Relaxed surfaces of Cr3NaSe5 (Cmcm)

Miller indices refer to the conventional cell with roughly a = 3.7 Å, b = 12.2 Å, c = 16.0 Å. A slab's termination, or an adsorbate's site, needn't be the most stable one. Unless it was free, the lattice is the bulk crystal's, which may come from another functional.

A (130) slab (24 Cr, 8 Na and 40 Se atoms, net moment 72 μB), relaxed in r2SCAN with the first 28 atoms held:
72
Lattice="8.2915 0 0 0 16.048 0 0 0 25.4585" pbc="T T F"
Cr 5.888 1.729 10.882
Cr 5.888 6.295 10.882
Se 3.416 0.674 11.144
Se 3.416 7.35 11.144
Cr 0.887 0 11.355
Cr 0.887 8.024 11.355
Se 6.65 8.698 11.567
Se 6.65 15.374 11.567
Cr 4.178 9.753 11.829
Cr 4.178 14.319 11.829
Se 1.761 10.224 12.14
Se 1.761 13.848 12.14
Se 4.891 12.036 12.469
Na 7.748 12.036 12.553
Na 8.141 4.012 12.906
Se 2.707 4.012 12.989
Se 5.837 2.2 13.318
Se 5.837 5.824 13.318
Cr 3.42 1.729 13.63
Cr 3.42 6.295 13.63
Se 0.947 0.674 13.892
Se 0.947 7.35 13.892
Cr 6.711 0 14.103
Cr 6.711 8.024 14.103
Se 4.182 8.698 14.315
Se 4.182 15.374 14.315
Cr 1.71 9.753 14.577
Cr 1.71 14.319 14.577
Na 4.56 4.012 7.24
Se 2.365 2.073 7.607
Se 7.488 4.012 7.631
Se 2.365 5.951 7.607
Cr 0.046 1.772 8.301
Cr 0.046 6.252 8.301
Se 5.897 0.703 8.448
Se 5.897 7.321 8.448
Cr 3.345 0.115 8.728
Cr 3.345 7.909 8.728
Se 0.828 8.641 8.88
Se 0.828 15.431 8.88
Cr 6.651 9.689 9.226
Se 7.432 12.036 9.152
Cr 6.651 14.383 9.226
Se 4.226 10.186 9.333
Se 4.226 13.886 9.333
Na 1.954 12.036 9.63
Na 2.364 4.012 9.981
Se 5.261 4.012 10.084
Se 0.02 2.219 10.674
Se 0.02 5.805 10.674
Se 7.578 10.243 14.784
Se 7.578 13.829 14.784
Se 2.337 12.036 15.375
Na 5.234 12.036 15.478
Na 5.644 4.012 15.829
Se 3.372 2.162 16.125
Se 3.372 5.862 16.125
Cr 0.947 1.665 16.233
Cr 0.947 6.359 16.233
Se 0.166 4.012 16.306
Se 6.77 0.617 16.578
Se 6.77 7.407 16.578
Cr 4.253 8.139 16.73
Cr 4.253 15.933 16.73
Se 1.701 8.728 17.011
Se 1.701 15.345 17.011
Cr 7.552 9.796 17.157
Cr 7.552 14.276 17.157
Se 0.11 12.036 17.827
Se 5.233 10.097 17.851
Se 5.233 13.975 17.851
Na 3.038 12.036 18.219

A (001) slab (6 Cr, 2 Na and 10 Se atoms, net moment 18 μB), relaxed in r2SCAN with the first 7 atoms held:
18
Lattice="3.6936 0 0 1.8468 6.1687 0 0 0 29.0561" pbc="T T F"
Se 1.847 4.994 11.81
Na 1.847 0.264 13.622
Se 3.694 2.445 13.622
Se 1.847 4.994 15.434
Cr 3.694 3.404 15.905
Se 1.847 1.74 16.96
Cr 0 0 17.634
Se 3.694 1.231 7.369
Cr 1.847 2.64 8.222
Se 3.694 4.389 8.892
Cr 1.847 6.133 9.58
Se 1.847 1.639 10.468
Cr 3.694 3.412 11.344
Se 3.694 4.442 18.29
Cr 1.847 2.778 19.39
Se 3.694 1.167 19.852
Na 3.694 5.715 21.48
Se 1.847 3.528 21.649

A (113) slab (24 Cr, 8 Na and 40 Se atoms, net moment 72 μB), relaxed in r2SCAN with the first 27 atoms held:
72
Lattice="6.4392 0 0 3.178 19.2412 0 0 0 26.4853" pbc="T T F"
Na 5.656 9.104 11.036
Se 8.635 14.648 11.149
Se 3.402 18.296 11.684
Se 3.195 1.139 11.818
Se 3.184 4.602 11.793
Cr 6.439 13.385 11.837
Se 6.517 2.927 11.881
Se 6.505 6.389 11.856
Se 3.037 8.473 11.99
Se 4.243 12.122 12.524
Na 7.222 17.665 12.638
Se 5.314 15.406 12.77
Cr 2.119 10.529 13.02
Cr 1.142 0.808 13.173
Cr 4.321 2.788 13.312
Cr 1.06 4.769 13.452
Cr 3.261 14.288 13.605
Se 6.505 9.412 13.855
Na 4.597 7.152 13.987
Se 7.576 12.696 14.1
Se 8.782 16.344 14.635
Se 2.124 2.65 14.744
Se 5.457 0.975 14.832
Se 5.446 4.437 14.807
Cr 5.38 11.433 14.788
Se 5.314 18.428 14.769
Se 1.978 6.521 14.941
Na 6.648 11.669 7.813
Se 2.288 13.529 7.832
Se 7.186 8.831 8.23
Se 3.244 16.794 8.42
Se 1.131 1.343 8.496
Se 4.132 10.741 8.744
Se 4.151 3.231 8.789
Se 3.794 7.144 8.782
Se 0.993 4.817 8.917
Cr 7.597 15.381 8.955
Na 4.706 0.507 9.141
Cr 6.175 6.886 9.076
Cr 4.368 18.565 9.529
Cr 2.657 9.199 9.645
Se 5.422 14.032 9.616
Se 6.383 17.359 9.86
Cr 3.225 12.648 9.952
Cr 2.19 2.862 10.217
Cr 5.371 4.544 10.403
Cr 2.17 6.484 10.55
Cr 4.325 16.04 10.618
Se 7.67 11.302 10.77
Se 3.158 10.142 15.356
Na 5.902 15.709 15.631
Se 4.193 13.411 15.763
Cr 7.493 8.797 16.007
Cr 3.277 0.82 16.295
Cr 3.372 18.391 16.255
Cr 6.465 2.688 16.443
Cr 2.148 12.201 16.582
Se 5.443 7.484 16.769
Se 6.408 10.806 17.003
Cr 8.627 16.05 16.999
Cr 7.456 6.279 17.103
Na 3.942 5.081 17.448
Cr 4.239 9.492 17.641
Se 7.639 18.129 17.559
Se 1.21 0.846 17.683
Se 4.465 2.357 17.812
Se 7.55 14.167 17.763
Se 4.248 16.622 17.842
Se 1.088 4.26 18.127
Se 2.148 8.064 18.192
Se 3.157 11.421 18.686
Na 4.747 13.785 18.669

A (112) slab (24 Cr, 8 Na and 40 Se atoms, net moment 72 μB), relaxed in r2SCAN with the first 26 atoms held:
72
Lattice="6.4392 0 0 2.1187 17.5391 0 0 0 27.8265" pbc="T T F"
Se 7.565 12.535 11.715
Cr 2.119 7.89 12.099
Na 5.656 10.33 12.225
Cr 5.38 5.914 12.294
Cr 6.439 14.684 12.294
Na 5.103 1.499 12.364
Cr 2.201 3.938 12.49
Se 5.314 16.833 12.874
Se 4.243 13.554 13.185
Se 3.037 9.868 13.272
Se 6.505 7.791 13.49
Se 3.184 6.018 13.729
Cr 2.119 12.068 13.941
Cr 3.261 15.872 13.885
Se 6.517 4.382 14.098
Se 3.195 2.609 14.336
Se 0.224 0.533 14.555
Se 7.576 14.385 14.642
Se 6.505 11.107 14.953
Cr 1.06 6.462 15.336
Cr 4.321 4.486 15.532
Na 4.597 8.902 15.463
Cr 5.38 13.256 15.532
Na 4.044 0.071 15.601
Cr 1.142 2.511 15.728
Se 4.255 15.405 16.111
Se 2.261 3.695 7.747
Se 5.256 5.744 7.692
Se 2.141 7.33 7.716
Se 3.216 17.369 8.321
Se 2.179 14.04 8.405
Na 5.766 3.073 8.576
Na 6.713 12.002 8.898
Cr 2.252 1.796 9.006
Cr 3.279 5.576 9.147
Cr 6.551 7.148 9.124
Cr 3.07 9.178 9.128
Cr 7.576 16.101 9.187
Se 4.249 0.711 9.649
Se 4.046 11.328 9.643
Se 5.403 14.913 9.997
Se 7.404 9.213 10.266
Se 4.275 7.484 10.54
Cr 3.164 13.486 10.587
Cr 4.314 17.08 10.635
Se 1.13 5.792 10.945
Se 4.237 4.071 11.04
Se 1.225 1.984 11.121
Se 2.237 15.764 11.437
Se 3.143 12.175 16.389
Se 2.036 8.416 16.705
Se 5.463 6.33 16.787
Se 2.131 4.609 16.881
Cr 7.505 10.86 17.192
Cr 2.216 14.454 17.24
Se 5.425 2.917 17.287
Se 2.297 1.187 17.561
Se 6.416 13.027 17.829
Se 5.451 9.69 18.177
Se 7.774 16.612 18.183
Cr 4.243 11.839 18.639
Cr 0.191 1.223 18.699
Cr 3.15 3.253 18.703
Cr 6.422 4.825 18.68
Cr 7.449 8.604 18.82
Na 5.106 15.937 18.929
Na 3.934 7.328 19.25
Se 3.201 13.899 19.422
Se 2.163 10.571 19.505
Se 1.12 3.07 20.11
Se 4.445 4.657 20.135
Se 1 6.705 20.08
